Relaxed structures: R3m GeTe(11-20) on Pa-3 PtAs2(110)

2 cells of GeTe(11-20) on 1 of PtAs2(110), with [2-201] along [001]; the film is strained by +1.5% and −3.4% in the plane and +0.7% along its normal. The learned potential PET-MAD placed the film on the substrate, for up to three pairs of terminations. DFT then relaxed up to 6 Å on each side of the interface, with the rest of the substrate held and the rest of the film rigid, and the same atoms of each slab alone.

The interface (44 As, 22 Ge, 22 Pt and 22 Te atoms), relaxed in r2SCAN+rVV10:
110
Lattice="5.9958 0 0 0 8.4793 0 0 0 60.48" pbc="T T F"
As 3.774 0.871 7.38
As 2.268 5.168 8.194
As 3.786 3.196 8.425
Pt 5.856 0.208 8.477
Pt 0.057 4.231 8.508
As 2.261 0.057 9.187
As 5.275 6.431 9.296
Pt 2.998 6.35 10.344
As 0.74 3.08 10.477
As 5.269 1.182 10.573
Pt 2.988 2.118 10.557
As 0.675 6.37 11.337
As 3.682 4.28 11.588
As 3.687 7.456 12.539
As 2.298 0.934 12.605
Pt 5.993 4.26 12.557
Pt 5.995 8.452 12.588
As 2.301 4.24 13.557
As 5.299 2.12 13.705
Pt 2.998 2.12 14.691
As 5.299 5.373 14.691
Pt 2.998 6.359 14.691
As 0.697 7.346 14.691
As 0.697 2.12 15.677
As 3.695 0 15.825
Pt 0 0 16.811
As 3.695 3.254 16.811
Pt 0 4.24 16.811
As 2.301 5.226 16.811
As 2.301 0 17.797
As 5.299 6.359 17.945
As 5.299 1.134 18.931
Pt 2.998 2.12 18.931
As 0.697 3.106 18.931
Pt 2.998 6.359 18.931
As 0.697 6.359 19.917
As 3.695 4.24 20.065
Pt 0 0 21.051
As 2.301 0.986 21.051
Pt 0 4.24 21.051
As 3.695 7.493 21.051
As 2.301 4.24 22.037
As 5.299 2.12 22.184
Pt 2.998 2.12 23.171
As 5.299 5.373 23.171
Pt 2.998 6.359 23.171
As 0.697 7.346 23.171
As 0.697 2.12 24.157
As 3.695 0 24.304
Pt 5.994 0.008 25.294
As 3.694 3.256 25.288
Pt 5.994 4.241 25.289
As 2.3 5.219 25.282
As 2.302 0.014 26.265
As 5.285 6.368 26.394
As 5.298 1.144 27.445
Pt 3.003 2.119 27.41
As 0.714 3.11 27.415
Pt 3 6.369 27.379
As 0.71 6.378 28.329
As 3.755 4.251 28.55
As 2.265 0.953 29.506
Pt 0.085 4.324 29.509
As 3.678 7.491 29.5
Pt 5.967 8.434 29.518
As 2.37 4.236 30.498
Te 5.453 2.183 31.062
Te 0.344 6.688 31.647
Ge 2.787 2.09 31.681
Ge 3.087 6.323 31.706
Ge 0.466 8.388 34.022
Te 3.799 0.058 34.146
Te 3.894 4.296 34.137
Ge 0.575 4.239 34.197
Ge 3.718 6.341 36.037
Te 0.865 6.423 36.001
Ge 3.722 2.085 36.052
Te 0.887 2.198 36.102
Te 3.899 0.063 38.264
Ge 0.722 4.069 38.261
Te 3.899 4.303 38.264
Ge 0.722 8.309 38.261
Ge 3.72 1.949 40.364
Te 0.901 2.183 40.367
Ge 3.72 6.189 40.364
Te 0.901 6.423 40.367
Te 3.899 0.063 42.471
Ge 0.722 4.069 42.468
Te 3.899 4.303 42.471
Ge 0.722 8.309 42.468
Ge 3.72 1.949 44.572
Te 0.901 2.183 44.575
Ge 3.72 6.189 44.572
Te 0.901 6.423 44.575
Te 3.899 0.063 46.679
Ge 0.722 4.069 46.676
Te 3.899 4.303 46.679
Ge 0.722 8.309 46.676
Ge 3.624 2.053 48.648
Ge 3.624 6.292 48.648
Te 0.905 2.17 48.729
Te 0.905 6.409 48.729
Te 3.904 0.106 50.935
Te 3.904 4.345 50.935
Ge 0.773 0.011 51.149
Ge 0.773 4.251 51.149
Ge 3.645 2.195 52.763
Ge 3.645 6.435 52.763
Te 0.933 2.197 53.034
Te 0.933 6.437 53.034

The strained slab of R3m GeTe(11-20) alone (22 Ge and 22 Te atoms), relaxed in r2SCAN+rVV10:
44
Lattice="5.9958 0 0 0 8.4793 0 0 0 34.56" pbc="T T F"
Te 0.897 2.313 6.753
Te 0.897 6.552 6.753
Ge 3.565 2.319 6.992
Ge 3.565 6.558 6.992
Ge 0.724 0.122 8.647
Ge 0.724 4.362 8.647
Te 3.863 0.223 8.829
Te 3.863 4.462 8.829
Te 0.865 2.284 10.975
Te 0.865 6.523 10.975
Ge 3.57 2.167 11.102
Ge 3.57 6.407 11.102
Te 3.856 0.162 13.069
Ge 0.678 4.168 13.066
Te 3.856 4.402 13.069
Ge 0.678 8.408 13.066
Ge 3.676 2.048 15.169
Te 0.858 2.282 15.172
Ge 3.676 6.288 15.169
Te 0.858 6.521 15.172
Te 3.856 0.162 17.276
Ge 0.678 4.168 17.273
Te 3.856 4.402 17.276
Ge 0.678 8.408 17.273
Ge 3.676 2.048 19.377
Te 0.858 2.282 19.38
Ge 3.676 6.288 19.377
Te 0.858 6.521 19.38
Te 3.856 0.162 21.484
Ge 0.678 4.168 21.48
Te 3.856 4.402 21.484
Ge 0.678 8.408 21.48
Ge 3.58 2.151 23.453
Te 0.862 2.268 23.534
Ge 3.58 6.391 23.453
Te 0.862 6.508 23.534
Te 3.861 0.204 25.74
Te 3.861 4.444 25.74
Ge 0.73 0.11 25.953
Ge 0.73 4.349 25.953
Ge 3.602 2.294 27.568
Ge 3.602 6.533 27.568
Te 0.89 2.296 27.838
Te 0.89 6.535 27.838
